Relaxed structures from a DFT study of CH3CHCH adsorbed on Mo/Si-terminated tetragonal MoSi2(110)

They can include metastable forms and reference structures, such as a clean host or a free molecule. Learned potentials proposed many of the starting structures, and made any amorphous part.

A slab (C3H5Mo28Si56), relaxed in rev-vdW-DF2 with the first 42 atoms held:
92
Lattice="12.0174 0 0 -6.0044 10.4182 0 0 0 25" pbc="T T F"
Si 10.746 0.245 6
Mo 8.155 0.744 6
Si 5.564 1.243 6
Si 3.021 1.733 6
Mo 0.43 2.232 6
Si 9.857 2.732 6
Si 7.314 3.222 6
Mo 4.723 3.721 6
Si 2.132 4.22 6
Si -0.411 4.71 6
Mo -3.002 5.209 6
Si 6.424 5.708 6
Si 3.881 6.198 6
Mo 1.29 6.697 6
Si -1.301 7.197 6
Si -3.844 7.686 6
Mo 5.583 8.186 6
Si 2.992 8.685 6
Si 0.449 9.175 6
Mo -2.142 9.674 6
Si -4.733 10.173 6
Mo 0 0 8.274
Si 9.426 0.499 8.274
Si 6.884 0.989 8.274
Mo 4.293 1.488 8.274
Si 1.702 1.988 8.274
Si -0.841 2.477 8.274
Mo 8.585 2.977 8.274
Si 5.994 3.476 8.274
Si 3.451 3.966 8.274
Mo 0.86 4.465 8.274
Si -1.731 4.964 8.274
Si 7.744 5.454 8.274
Mo 5.153 5.953 8.274
Si 2.562 6.452 8.274
Si 0.019 6.942 8.274
Mo -2.572 7.441 8.274
Si 6.854 7.941 8.274
Si 4.312 8.431 8.274
Mo 1.721 8.93 8.274
Si -0.871 9.429 8.274
Si -3.413 9.919 8.274
Mo 8.157 0.745 10.518
Mo 0.43 2.227 10.508
Mo 4.726 3.717 10.503
Mo -3.001 5.211 10.523
Mo 1.292 6.705 10.539
Mo 5.584 8.181 10.522
Mo -2.148 9.678 10.509
Si 10.741 0.247 10.574
Si 5.572 1.242 10.567
Si 3.02 1.735 10.563
Si 9.861 2.735 10.564
Si 7.315 3.224 10.563
Si 2.131 4.214 10.558
Si -0.411 4.718 10.581
Si 6.427 5.703 10.569
Si 3.885 6.194 10.55
Si -1.293 7.202 10.588
Si -3.844 7.685 10.566
Si 3.001 8.69 10.566
Si 0.459 9.167 10.596
Si -4.736 10.171 10.568
Mo 4.294 1.49 12.713
Mo 8.587 2.98 12.712
Mo 0.871 4.436 12.71
Mo 5.144 5.937 12.716
Mo -2.578 7.454 12.72
Mo 6.006 10.414 12.721
Si 9.381 0.517 12.832
Si 6.916 0.985 12.842
Si 1.684 1.97 12.808
Si -0.814 2.464 12.816
Si 5.976 3.466 12.799
Si 3.469 3.949 12.799
Si 7.764 5.461 12.829
Si 2.574 6.425 12.761
Si 6.822 7.929 12.846
Si 4.338 8.417 12.833
Mo 1.711 8.953 12.805
Si -0.925 9.438 12.77
Si -3.406 9.922 12.818
Si -1.756 4.965 12.851
Si -0.052 6.842 13.144
C 0.981 7.569 14.553
C 0.958 8.903 15.036
H -0.016 9.42 15.043
H 1.67 6.876 15.06
H 2.884 8.885 16.03
C 1.887 9.339 16.144
H 8.018 0.014 16.157
H 1.486 9.038 17.128

A slab (C3H5Mo28Si56), relaxed in rev-vdW-DF2 with the first 42 atoms held:
92
Lattice="12.0174 0 0 -6.0044 10.4182 0 0 0 25" pbc="T T F"
Si 10.746 0.245 6
Mo 8.155 0.744 6
Si 5.564 1.243 6
Si 3.021 1.733 6
Mo 0.43 2.232 6
Si 9.857 2.732 6
Si 7.314 3.222 6
Mo 4.723 3.721 6
Si 2.132 4.22 6
Si -0.411 4.71 6
Mo -3.002 5.209 6
Si 6.424 5.708 6
Si 3.881 6.198 6
Mo 1.29 6.697 6
Si -1.301 7.197 6
Si -3.844 7.686 6
Mo 5.583 8.186 6
Si 2.992 8.685 6
Si 0.449 9.175 6
Mo -2.142 9.674 6
Si -4.733 10.173 6
Mo 0 0 8.274
Si 9.426 0.499 8.274
Si 6.884 0.989 8.274
Mo 4.293 1.488 8.274
Si 1.702 1.988 8.274
Si -0.841 2.477 8.274
Mo 8.585 2.977 8.274
Si 5.994 3.476 8.274
Si 3.451 3.966 8.274
Mo 0.86 4.465 8.274
Si -1.731 4.964 8.274
Si 7.744 5.454 8.274
Mo 5.153 5.953 8.274
Si 2.562 6.452 8.274
Si 0.019 6.942 8.274
Mo -2.572 7.441 8.274
Si 6.854 7.941 8.274
Si 4.312 8.431 8.274
Mo 1.721 8.93 8.274
Si -0.871 9.429 8.274
Si -3.413 9.919 8.274
Mo 8.159 0.746 10.524
Mo 0.433 2.233 10.516
Mo 4.711 3.718 10.501
Si -0.406 4.706 10.544
Mo 1.298 6.701 10.507
Mo 5.587 8.188 10.522
Mo -2.138 9.677 10.509
Si 10.751 0.245 10.57
Si 5.566 1.245 10.563
Si 3.017 1.732 10.562
Si 9.855 2.727 10.59
Si 7.317 3.225 10.583
Si 2.137 4.224 10.564
Mo 9.01 5.198 10.55
Si 6.431 5.699 10.586
Si 3.883 6.2 10.557
Si -1.299 7.203 10.561
Si -3.842 7.678 10.583
Si 2.998 8.684 10.569
Si 0.45 9.175 10.566
Si -4.728 10.171 10.565
Mo 0.012 0.002 12.724
Mo 4.292 1.496 12.709
Mo 0.858 4.48 12.703
Mo 5.146 5.944 12.704
Mo -2.551 7.453 12.726
Mo 1.725 8.933 12.719
Si 9.426 0.505 12.817
Si 6.882 0.981 12.811
Si 1.662 2.005 12.822
Si -0.825 2.476 12.839
Mo 8.584 2.92 12.825
Si 5.963 3.494 12.765
Si 3.467 3.956 12.82
Si -1.67 5.04 12.75
Si 2.545 6.442 12.813
Si 0.062 6.959 12.807
Si 6.834 7.945 12.842
Si 4.342 8.432 12.823
Si -0.893 9.445 12.814
Si -3.376 9.932 12.808
Si 7.738 5.577 13.15
C 7.882 4.306 14.539
C 9.044 3.67 15.035
H 6.921 4.04 15.01
H -2.037 4.247 15.044
H 8.048 2.027 16.042
H 9.823 1.964 16.133
C 8.956 2.641 16.14
H 8.93 3.139 17.126

A slab (C3H5Mo28Si56), relaxed in rev-vdW-DF2 with the first 42 atoms held:
92
Lattice="12.0174 0 0 -6.0044 10.4182 0 0 0 25" pbc="T T F"
Si 10.746 0.245 6
Mo 8.155 0.744 6
Si 5.564 1.243 6
Si 3.021 1.733 6
Mo 0.43 2.232 6
Si 9.857 2.732 6
Si 7.314 3.222 6
Mo 4.723 3.721 6
Si 2.132 4.22 6
Si -0.411 4.71 6
Mo -3.002 5.209 6
Si 6.424 5.708 6
Si 3.881 6.198 6
Mo 1.29 6.697 6
Si -1.301 7.197 6
Si -3.844 7.686 6
Mo 5.583 8.186 6
Si 2.992 8.685 6
Si 0.449 9.175 6
Mo -2.142 9.674 6
Si -4.733 10.173 6
Mo 0 0 8.274
Si 9.426 0.499 8.274
Si 6.884 0.989 8.274
Mo 4.293 1.488 8.274
Si 1.702 1.988 8.274
Si -0.841 2.477 8.274
Mo 8.585 2.977 8.274
Si 5.994 3.476 8.274
Si 3.451 3.966 8.274
Mo 0.86 4.465 8.274
Si -1.731 4.964 8.274
Si 7.744 5.454 8.274
Mo 5.153 5.953 8.274
Si 2.562 6.452 8.274
Si 0.019 6.942 8.274
Mo -2.572 7.441 8.274
Si 6.854 7.941 8.274
Si 4.312 8.431 8.274
Mo 1.721 8.93 8.274
Si -0.871 9.429 8.274
Si -3.413 9.919 8.274
Mo 8.156 0.742 10.509
Mo 0.429 2.23 10.52
Mo 4.716 3.719 10.509
Mo -3.002 5.217 10.536
Mo 1.297 6.698 10.509
Mo 5.581 8.185 10.522
Mo -2.144 9.675 10.517
Si 10.746 0.247 10.572
Si 5.568 1.244 10.565
Si 3.018 1.733 10.562
Si 9.858 2.74 10.577
Si 7.312 3.218 10.559
Si 2.129 4.217 10.562
Si -0.419 4.716 10.587
Si 6.419 5.707 10.551
Si 3.877 6.195 10.568
Si -1.313 7.192 10.597
Si -3.85 7.695 10.565
Si 2.994 8.688 10.566
Si 0.444 9.177 10.566
Si -4.73 10.173 10.576
Mo 4.289 1.487 12.71
Mo 8.57 2.958 12.711
Mo 0.866 4.469 12.717
Mo 5.154 5.941 12.713
Mo 1.723 8.931 12.713
Mo -5.997 10.413 12.731
Si 9.399 0.501 12.817
Si 6.897 0.971 12.808
Si 1.692 1.99 12.819
Si -0.818 2.466 12.84
Si 5.966 3.467 12.81
Si 3.463 3.959 12.819
Si 7.726 5.426 12.76
Si 2.55 6.455 12.826
Si 0.075 6.933 12.774
Mo -2.555 7.456 12.805
Si 6.824 7.93 12.831
Si 4.34 8.424 12.833
Si -0.901 9.429 12.831
Si -3.372 9.914 12.829
Si -1.7 4.843 13.157
C -2.387 5.912 14.562
C -1.862 7.143 15.032
H -0.765 7.253 15.039
H 8.734 5.528 15.073
H -3.649 7.864 16.024
C -2.555 7.91 16.134
H -2.26 8.969 16.137
H -2.294 7.487 17.121

A slab (C3H5Mo28Si56), relaxed in rev-vdW-DF2 with the first 42 atoms held:
92
Lattice="12.0174 0 0 -6.0044 10.4182 0 0 0 25" pbc="T T F"
Si 10.746 0.245 6
Mo 8.155 0.744 6
Si 5.564 1.243 6
Si 3.021 1.733 6
Mo 0.43 2.232 6
Si 9.857 2.732 6
Si 7.314 3.222 6
Mo 4.723 3.721 6
Si 2.132 4.22 6
Si -0.411 4.71 6
Mo -3.002 5.209 6
Si 6.424 5.708 6
Si 3.881 6.198 6
Mo 1.29 6.697 6
Si -1.301 7.197 6
Si -3.844 7.686 6
Mo 5.583 8.186 6
Si 2.992 8.685 6
Si 0.449 9.175 6
Mo -2.142 9.674 6
Si -4.733 10.173 6
Mo 0 0 8.274
Si 9.426 0.499 8.274
Si 6.884 0.989 8.274
Mo 4.293 1.488 8.274
Si 1.702 1.988 8.274
Si -0.841 2.477 8.274
Mo 8.585 2.977 8.274
Si 5.994 3.476 8.274
Si 3.451 3.966 8.274
Mo 0.86 4.465 8.274
Si -1.731 4.964 8.274
Si 7.744 5.454 8.274
Mo 5.153 5.953 8.274
Si 2.562 6.452 8.274
Si 0.019 6.942 8.274
Mo -2.572 7.441 8.274
Si 6.854 7.941 8.274
Si 4.312 8.431 8.274
Mo 1.721 8.93 8.274
Si -0.871 9.429 8.274
Si -3.413 9.919 8.274
Mo 8.164 0.744 10.52
Si 3.034 1.723 10.544
Mo 4.716 3.72 10.52
Mo 9.007 5.216 10.506
Mo 1.291 6.713 10.495
Mo 5.585 8.181 10.509
Mo -2.135 9.666 10.501
Si 10.751 0.238 10.596
Si 5.579 1.238 10.557
Mo 0.43 2.236 10.619
Si 9.845 2.743 10.551
Si 7.295 3.227 10.561
Si 2.129 4.234 10.6
Si -0.407 4.725 10.587
Si 6.419 5.705 10.571
Si 3.877 6.199 10.558
Si -1.292 7.195 10.554
Si -3.849 7.686 10.557
Si 2.998 8.686 10.56
Si 0.455 9.178 10.566
Si -4.731 10.157 10.576
Mo 4.32 1.448 12.692
Mo 8.547 3.001 12.698
Mo 5.133 5.959 12.717
Mo -2.568 7.439 12.694
Mo 1.734 8.919 12.715
Si 6.925 0.988 12.828
Si 1.832 1.946 12.834
Si 5.937 3.464 12.848
Mo 0.855 4.492 12.789
Si -1.794 4.99 12.803
Si 7.758 5.465 12.825
Si 2.528 6.433 12.781
Si 0.043 6.957 12.799
Si 6.837 7.923 12.809
Si 4.344 8.446 12.794
Si -0.885 9.403 12.809
Si -3.353 9.882 12.792
Mo 6.035 10.37 12.771
Si 9.399 0.507 12.862
Si -1.019 2.506 12.863
Si 3.475 3.942 12.862
C 0.062 2.945 14.313
C 0.923 1.727 14.535
H 0.28 0.769 14.694
H -0.399 3.431 15.192
H 2.556 0.849 15.701
C 1.891 1.728 15.716
H 2.517 2.635 15.69
H 1.336 1.723 16.669

A slab (C3H5Mo28Si56), relaxed in rev-vdW-DF2 with the first 42 atoms held:
92
Lattice="12.0174 0 0 -6.0044 10.4182 0 0 0 25" pbc="T T F"
Si 10.746 0.245 6
Mo 8.155 0.744 6
Si 5.564 1.243 6
Si 3.021 1.733 6
Mo 0.43 2.232 6
Si 9.857 2.732 6
Si 7.314 3.222 6
Mo 4.723 3.721 6
Si 2.132 4.22 6
Si -0.411 4.71 6
Mo -3.002 5.209 6
Si 6.424 5.708 6
Si 3.881 6.198 6
Mo 1.29 6.697 6
Si -1.301 7.197 6
Si -3.844 7.686 6
Mo 5.583 8.186 6
Si 2.992 8.685 6
Si 0.449 9.175 6
Mo -2.142 9.674 6
Si -4.733 10.173 6
Mo 0 0 8.274
Si 9.426 0.499 8.274
Si 6.884 0.989 8.274
Mo 4.293 1.488 8.274
Si 1.702 1.988 8.274
Si -0.841 2.477 8.274
Mo 8.585 2.977 8.274
Si 5.994 3.476 8.274
Si 3.451 3.966 8.274
Mo 0.86 4.465 8.274
Si -1.731 4.964 8.274
Si 7.744 5.454 8.274
Mo 5.153 5.953 8.274
Si 2.562 6.452 8.274
Si 0.019 6.942 8.274
Mo -2.572 7.441 8.274
Si 6.854 7.941 8.274
Si 4.312 8.431 8.274
Mo 1.721 8.93 8.274
Si -0.871 9.429 8.274
Si -3.413 9.919 8.274
Si 10.763 0.235 10.526
Mo 0.423 2.232 10.517
Mo 4.718 3.726 10.508
Mo -3.001 5.219 10.499
Mo 1.298 6.708 10.521
Mo 5.593 8.178 10.505
Mo -2.138 9.672 10.526
Mo 8.14 0.732 10.596
Si 5.546 1.255 10.554
Si 3.001 1.741 10.555
Si 9.855 2.743 10.592
Si 7.317 3.229 10.587
Si 2.127 4.221 10.572
Si -0.413 4.711 10.561
Si 6.436 5.704 10.554
Si 3.881 6.198 10.562
Si -1.296 7.197 10.561
Si -3.838 7.684 10.571
Si 3.007 8.667 10.563
Si 0.456 9.178 10.603
Si -4.722 10.169 10.565
Mo 4.242 1.516 12.696
Mo 0.848 4.491 12.718
Mo 5.166 5.944 12.694
Mo -2.55 7.422 12.721
Mo 6.019 10.39 12.694
Si 9.54 0.501 12.75
Si 1.639 1.983 12.845
Mo 8.591 2.954 12.777
Si 5.928 3.49 12.811
Si 3.471 3.984 12.835
Si -1.775 4.928 12.791
Si 7.776 5.455 12.806
Si 2.555 6.431 12.809
Si 0.054 6.951 12.79
Si 6.839 7.918 12.819
Si 4.383 8.388 12.818
Mo 1.779 8.947 12.809
Si -3.39 9.922 12.841
Si 6.683 1.004 12.888
Si -0.798 2.471 12.873
Si -0.937 9.452 12.857
C 7.837 1.4 14.303
C 8.546 0.087 14.532
H 1.368 8.481 14.67
H 9.566 0.163 14.98
H 7.489 1.956 15.193
C 1.821 9.378 15.261
H 0.937 9.767 15.791
H 2.488 8.856 15.962
